Relaxed structures from a DFT study of an O vacancy near the interface of amorphous HfO2 on amorphous InGaZnO4

They can include metastable forms and reference structures, such as a clean host or a free molecule. Learned potentials proposed many of the starting structures, and made any amorphous part.

A periodic cell (Ga40Hf80In40O319Zn40), relaxed in HSE06:
519
Lattice="11 11 0 -11 11 0 0 0 26.3517" pbc="T T T"
O -4.919 8.398 0.095
O 6.053 8.412 0.054
O -3.076 12.095 0.071
O 7.867 12.066 0.063
In 1.771 20.218 0.167
In 1.732 9.313 0.253
O 4.391 5.724 0.43
O 4.37 16.683 0.419
O -5.791 11.09 0.477
O 5.194 11.085 0.468
Ga 0.874 4.329 0.726
O -7.5 8.254 0.682
O 3.449 8.278 0.668
Ga 0.743 15.379 0.749
O 0.568 18.531 0.849
In -1.472 2.181 0.868
O -0.595 5.611 0.901
Zn -5.783 13.031 1.026
In -1.354 13.039 0.968
Zn 5.229 13.03 1.016
O 0.203 7.968 1.13
Zn 7.069 7.444 1.454
O -3.357 9.783 1.513
O 7.557 9.765 1.539
O -1.947 18.444 1.489
Zn -4.016 7.462 1.575
O -3.807 5.396 1.689
O -3.671 16.415 1.668
In -6.106 9.544 1.798
In 4.899 9.543 1.812
In 9.627 9.654 1.841
In -9.159 11.966 1.835
Ga -1.748 16.36 1.813
O 0.735 21.111 1.803
In -1.304 9.537 1.889
O 0.763 10.275 1.87
In 1.91 12.013 1.904
O 0.749 2.798 1.962
O 1.859 5.344 1.988
O 0.724 13.766 1.964
Zn -3.725 11.607 2.057
Zn 7.255 11.607 2.062
O 1.855 16.303 2.057
Ga -1.991 5.494 2.224
In 3.657 6.602 2.189
O -7.402 13.112 2.176
O 3.653 13.14 2.224
In 3.654 17.568 2.176
O -2.219 7.435 2.318
O -4.436 13.397 2.446
O 6.624 13.419 2.386
Ga 0.654 6.746 2.458
Ga 0.716 17.762 2.495
O -1.757 3.637 2.629
O 9.285 11.807 2.603
O -1.781 14.562 2.645
O 5.441 7.703 2.716
O -1.717 11.743 2.656
O -5.637 7.713 2.776
O -7.776 10.434 2.757
O 3.236 10.41 2.818
Zn 2.996 3.761 2.882
Zn 2.931 14.756 2.92
Zn 6.2 15.212 2.939
Zn -4.708 15.263 2.897
O 1.996 7.802 3.106
O 2.014 18.809 3.168
O 4.551 4.881 3.445
O -5.147 10.818 3.395
O 5.854 10.846 3.41
Ga -9.271 9.603 3.544
O 4.497 15.865 3.487
O -0.638 17.004 3.514
O -0.529 5.894 3.629
Ga 1.655 9.596 3.561
Zn -6.758 11.927 3.666
Zn 4.229 11.906 3.723
In 0.136 3.819 3.768
In 0.068 14.835 3.752
O -0.69 9.258 3.942
Zn -2.881 13.442 3.901
Zn 8.163 13.454 3.862
O -0.895 20.217 3.873
O -9.803 11.508 4.039
O 1.239 11.588 4.104
O -3.338 5.972 4.543
In -1.887 7.579 4.52
O 2.026 3.991 4.566
In -0.794 11.344 4.594
In 10.181 11.303 4.578
O 1.938 15.014 4.599
O -3.35 17.01 4.559
In -1.875 18.526 4.61
In -5.206 7.167 4.745
In 5.794 7.186 4.712
Ga -4.158 10.364 4.843
Ga 6.856 10.365 4.838
O 3.696 6.847 4.913
O -3.716 8.633 4.984
O 7.294 8.632 4.953
O 6.791 14.268 5.048
O 3.691 17.824 4.969
O -4.233 14.281 5.086
O -0.755 2.596 5.165
O -2.826 11.67 5.226
O 8.184 11.669 5.216
O -0.787 13.632 5.192
O -8.901 9.425 5.414
O 2.065 9.418 5.421
O -7.262 12.639 5.382
O 3.746 12.699 5.408
In 3.653 4.848 5.522
In 3.61 15.826 5.546
Ga -3.742 4.811 5.911
Ga -3.756 15.829 5.92
Ga -7.981 8.015 6.14
Ga 3.011 8.013 6.113
In -8.98 11.574 6.065
In 2.019 11.606 6.088
Zn -5.585 13.136 6.073
Zn 5.441 13.152 6.065
O -5.363 5.603 6.317
O 5.627 5.636 6.305
O -5.014 11.072 6.329
O 5.997 11.074 6.322
O -1.08 7.475 6.461
O -0.04 10.724 6.495
O -1.065 18.471 6.52
O -0.034 21.695 6.473
O -6.239 8.468 6.73
O 4.751 8.479 6.707
Zn 0.387 8.772 6.746
Zn 0.402 19.765 6.813
Ga -0.354 3.018 6.918
Ga -0.358 14.031 6.936
Ga -3.266 11.964 7.086
Ga 7.739 11.959 7.081
O 0.079 4.73 7.411
O -2.664 4.877 7.408
O 1.825 7.402 7.354
O -2.683 15.891 7.421
O 1.829 18.419 7.387
O 3.307 4.495 7.54
Ga -6.122 10.139 7.475
Ga 4.877 10.146 7.462
O 0.065 15.739 7.46
O 1 1.878 7.583
Ga -1.224 6.064 7.579
O 0.998 12.9 7.6
O 3.287 15.499 7.565
Ga -1.241 17.06 7.638
O -1.799 2.148 7.747
Zn -5.45 6.954 7.733
Zn 5.545 6.981 7.726
O -7.87 10.688 7.701
O 3.135 10.706 7.697
O -4.536 13.224 7.715
O 6.481 13.231 7.705
O -1.809 13.157 7.763
Zn 1.753 5.587 8.067
O -2.55 10.579 8.067
O 8.46 10.569 8.051
Zn 1.742 16.597 8.101
In -0.612 11.364 8.428
In 10.392 11.364 8.418
O -3.825 7.28 8.704
O 7.176 7.29 8.696
O 0.595 9.512 8.825
O 0.589 20.518 8.842
In -3.194 3.441 8.928
In -3.204 14.438 8.932
O -5.255 10.403 9.042
O 5.749 10.408 9.027
Zn 2.028 2.241 9.147
Ga 4.205 4.527 9.238
O 4.498 6.431 9.248
Ga 2.369 9.99 9.249
Zn 2.03 13.252 9.156
O -0.752 6.643 9.322
In -3.449 9.19 9.269
In 7.548 9.199 9.273
Ga -8.627 9.986 9.261
Ga 4.205 15.526 9.254
O 4.5 17.425 9.262
O -0.761 17.657 9.362
Zn -5.502 12.38 9.452
Zn 5.502 12.381 9.451
O -7.072 13.68 9.541
O 3.935 13.679 9.546
O -7.372 8.895 10.021
O 3.625 8.898 10.006
O -4.902 15.478 9.988
O 6.106 15.475 9.996
O 2.388 5.386 10.088
Ga -0.106 8.306 10.053
O 2.385 16.393 10.11
Ga -0.113 19.323 10.086
O -8.856 11.46 10.275
O 2.145 11.46 10.272
O -3.832 12.954 10.297
O 7.175 12.951 10.289
O -0.916 11.891 10.387
O 10.087 11.887 10.378
In 6.311 6.596 10.544
Ga 3.145 7.125 10.531
Ga 3.148 18.126 10.548
O -1.996 3.95 10.61
In -4.684 6.594 10.554
O -1.727 8.997 10.588
O -2.012 14.956 10.623
O -1.739 20.014 10.601
Ga -1.389 5.679 10.78
Ga -1.397 16.68 10.809
O 1.35 2.746 10.929
O 1.357 13.745 10.941
O 1.383 7.887 11.062
O -4.521 8.773 11.088
O 6.468 8.772 11.082
Ga -6.091 9.832 11.115
Ga 4.898 9.828 11.112
O 1.385 18.898 11.076
O -5.983 11.661 11.295
O 5.02 11.655 11.291
In -2.672 11.679 11.379
In 8.336 11.684 11.38
Zn -10.363 11.616 11.549
Zn 0.64 11.614 11.549
Ga 1.69 4.402 11.612
O -2.836 6.424 11.609
In -7.628 12.845 11.565
In 3.377 12.841 11.567
Ga 1.695 15.399 11.631
O -2.849 17.432 11.62
Zn -4.229 14.362 11.698
Zn 6.774 14.364 11.696
O -0.009 5.207 11.897
O -6.466 6.728 11.868
O 4.528 6.726 11.854
O -0.01 16.199 11.909
O 3.467 3.918 12.148
O 3.48 14.915 12.148
In -1.141 3.252 12.485
In -2.419 8.445 12.531
In -1.149 14.244 12.487
In -2.426 19.453 12.542
O 0.292 9.955 12.564
O 0.281 20.954 12.562
O -6.756 9.42 12.803
O 4.229 9.413 12.796
Ga 4.442 5.227 12.884
Ga 1.045 8.326 12.949
O -3.071 13.173 12.899
O 7.932 13.181 12.895
Ga 4.451 16.224 12.89
O -2.911 10.505 13.011
O 8.077 10.513 13.012
Ga 1.044 19.33 12.962
O -4.837 15.53 13.142
O 6.172 15.531 13.149
O -0.224 1.57 13.182
O -0.222 12.57 13.186
O -0.618 7.486 13.342
O -8.362 12.03 13.32
O 2.643 12.031 13.323
O -0.62 18.484 13.339
O 2.002 6.71 13.448
Zn -5.465 8.281 13.526
Zn 5.529 8.286 13.519
O 2.001 17.71 13.455
O 1.151 3.919 13.588
O 1.165 14.922 13.594
Zn -3.254 5.799 13.712
Zn -3.263 16.803 13.707
O -3.766 7.638 13.829
O 7.227 7.646 13.837
O -1.615 4.621 13.989
Zn -0.718 10.728 13.953
Zn 10.284 10.733 13.957
O -1.617 15.621 13.986
Hf 0.225 5.735 14.123
Zn 3.259 10.332 14.15
Hf 0.225 16.733 14.125
Zn -7.735 10.337 14.151
Hf 1.431 2.13 14.468
Hf 1.431 13.128 14.468
Hf -3.576 11.98 14.635
Hf 7.422 11.985 14.633
O 4.251 5.535 14.709
O 1.84 8.867 14.74
O 4.252 16.532 14.714
O 1.843 19.868 14.743
O -5.344 13.271 15.087
O 5.653 13.276 15.088
Hf 2.981 7.16 15.267
O -6.287 8.218 15.347
O 4.711 8.225 15.341
Hf 2.981 18.155 15.272
O -2.03 10.904 15.385
O 8.967 10.905 15.383
Hf -5.344 15.251 15.401
Hf 5.66 15.253 15.409
O -10.334 11.327 15.511
O 0.667 11.328 15.513
O -3.664 16.2 15.649
O -3.659 5.199 15.663
O -4.908 10.842 15.732
O 6.088 10.849 15.726
O -2.561 13.37 15.713
O 8.437 13.372 15.718
O 1.642 5.684 15.819
O -8.124 13.631 15.848
O 2.874 13.63 15.849
O 1.645 16.678 15.829
O 0.102 2.801 15.937
O -0.801 6.024 15.906
O 0.1 13.805 15.933
O -0.8 17.027 15.902
O -7.653 10.755 16.059
O 3.345 10.752 16.056
Hf -1.821 4.287 16.195
Hf -1.823 15.289 16.185
Hf -6.476 12.275 16.536
Hf 4.513 12.278 16.532
Hf -0.997 1.173 16.574
Hf -0.996 12.173 16.572
Hf 1.309 9.749 16.719
Hf -9.689 9.751 16.721
Hf -5.163 9.053 16.798
Hf 5.839 9.06 16.79
O -3.49 8.061 16.942
O 7.51 8.061 16.936
O 2.397 7.875 17.137
O -0.199 8.272 17.134
O 2.396 18.872 17.142
O -0.198 19.276 17.13
O -5.611 15.301 17.337
O 5.382 15.307 17.345
Hf 0.59 6.421 17.437
Hf 0.587 17.424 17.442
Hf 1.761 3.362 17.483
Hf 1.753 14.37 17.48
O -0.129 15.357 17.647
O -0.123 4.349 17.652
O -0.523 10.617 17.814
O 10.485 10.62 17.81
O -5.909 7.426 17.936
O 5.091 7.434 17.923
O -2.703 15.642 17.943
O -2.697 4.635 17.96
O 5.833 12.492 18.049
Hf -1.961 8.764 18.143
O -5.149 12.482 18.051
Hf -1.961 19.774 18.137
Hf -4.267 6.117 18.178
Hf -4.262 17.13 18.162
O -1.665 1.986 18.3
O -1.678 12.987 18.292
O -7.525 13.295 18.262
O 3.455 13.303 18.265
O -8.74 10.274 18.358
O 2.253 10.286 18.353
O 2.097 5.164 18.545
O -5.904 9.937 18.535
O 5.097 9.945 18.526
O 7.952 10.417 18.55
O -3.045 10.408 18.565
O 2.085 16.164 18.559
O 1.039 1.994 18.665
O 1.016 13.004 18.657
Hf -7.464 8.516 19.029
Hf 3.539 8.525 19.021
O -2.883 7.198 19.208
Hf -5.777 14.227 19.157
Hf 5.195 14.231 19.162
O -2.885 18.212 19.204
Hf -1.18 3.781 19.302
O -0.416 6.152 19.316
Hf -1.184 14.78 19.292
O -0.421 17.166 19.315
Hf -1.329 11.425 19.641
Hf 9.677 11.415 19.646
O -5.168 5.294 19.717
O 1.665 7.79 19.69
Hf 6.301 11.278 19.749
Hf -8.441 11.854 19.689
Hf 2.533 11.864 19.694
O -5.179 16.315 19.698
O 1.659 18.794 19.703
Hf -4.69 11.262 19.758
O -1.022 8.974 19.972
O -1.018 20.018 19.962
O -4.164 13.523 20.186
O 6.817 13.52 20.175
Hf 1.374 5.791 20.364
O -6.441 12.281 20.379
O 4.534 12.297 20.379
Hf 1.362 16.796 20.381
O -2.368 4.782 20.541
O -2.392 15.783 20.5
O -8.013 9.935 20.631
O 2.987 9.943 20.618
O -10.466 11.193 20.614
O 0.518 11.179 20.604
O -1.289 2.201 20.75
O 0.419 4.052 20.709
O -6.758 7.603 20.677
O 4.255 7.619 20.667
O -1.297 13.208 20.736
O 0.386 15.071 20.729
O -6.824 14.837 20.793
O 4.152 14.85 20.806
Hf -1.746 6.695 20.913
O -2.892 11.179 20.924
O 8.097 11.188 20.906
Hf -1.761 17.683 20.903
Hf 0.791 9.139 21.038
Hf 0.794 20.143 21.053
O -8.714 13.017 21.387
O 2.24 13.027 21.395
O -5.016 9.931 21.454
O 5.977 9.954 21.455
Hf 4.665 5.729 21.585
Hf 4.639 16.737 21.622
Hf -3.509 3.585 21.736
O 0.16 7.036 21.742
Hf -3.458 14.57 21.75
O 0.134 18.053 21.752
Hf 0.392 2.266 21.852
O -3.088 7.843 21.86
Hf 0.351 13.286 21.896
O -3.084 18.846 21.862
O 2.542 5.939 21.976
O 2.507 16.941 22.007
O -4.509 5.242 22.293
Hf -6.83 9.231 22.268
Hf 4.176 9.248 22.253
Hf -6.861 13.34 22.323
Hf 4.095 13.355 22.328
O -4.501 16.23 22.277
Hf -3.101 9.785 22.389
Hf 7.905 9.801 22.382
O 2.074 8.697 22.601
O -0.917 9.562 22.575
O 2.067 19.681 22.619
O -0.94 20.613 22.559
O -2.073 16.624 22.806
O -2.054 5.666 22.85
O -6.96 11.232 22.858
O 3.996 11.257 22.855
O -4.819 13.449 22.899
O 6.135 13.451 22.887
O -5.921 7.404 23.103
O 5.096 7.422 23.091
O -2.322 2.947 23.242
O 4.145 4.29 23.204
O -2.23 13.88 23.21
O 4.123 15.304 23.226
O 0.614 0.858 23.441
Hf 1.528 6.969 23.439
O 0.386 3.417 23.511
O 0.576 11.857 23.461
O 0.423 14.447 23.539
Hf 1.476 17.964 23.482
Hf -3.744 6.743 23.567
Hf -3.76 17.739 23.551
O -2.476 11.122 24.022
O 8.494 11.184 23.985
O -3.733 8.778 24.114
O 7.316 8.788 24.122
Hf -1.332 4.45 24.346
O -7.739 13.126 24.306
O 3.232 13.157 24.332
Hf -1.342 15.487 24.341
Hf -0.588 10.418 24.373
Hf 10.393 10.495 24.352
O -7.042 9.275 24.526
O 3.959 9.287 24.498
O 0.093 6.039 24.588
O -4.868 11.332 24.587
O 6.097 11.332 24.566
Hf -3.627 12.99 24.552
Hf 7.307 13.003 24.555
O 2.944 6.347 24.694
O 0.036 17.074 24.666
O 2.935 17.364 24.705
O -5.084 5.869 24.894
O 0.627 8.64 24.899
Hf -6.867 11.251 24.883
Hf 4.099 11.257 24.876
O -5.124 16.867 24.874
O 0.543 19.717 24.851
Hf 1.196 2.112 24.981
Hf 1.163 13.109 25.01
Hf 3.987 4.362 25.167
Hf 3.918 15.341 25.19
O -2.494 17.332 25.201
O -2.482 6.34 25.251
Hf -6.41 7.413 25.307
Hf 4.566 7.434 25.301
O -2.868 14.684 25.468
O -2.78 3.599 25.606
Hf -3.715 10.037 25.787
Hf 7.226 10.062 25.779
O -5.487 14.104 25.793
O 5.517 14.093 25.76
O -0.196 0.871 25.92
O -0.273 3.384 25.915
Hf -0.834 7.287 25.864
O -1.688 9.253 25.895
O 9.311 9.408 25.919
O -0.175 11.787 25.934
O -0.361 14.332 25.927
Hf -0.962 18.445 25.9
O 2.247 3.707 25.996
O 2.16 14.736 26.029
O -8.63 11.337 26.112
O 2.387 11.373 26.133
Zn -4.213 4.779 26.25
Zn -4.24 15.803 26.251
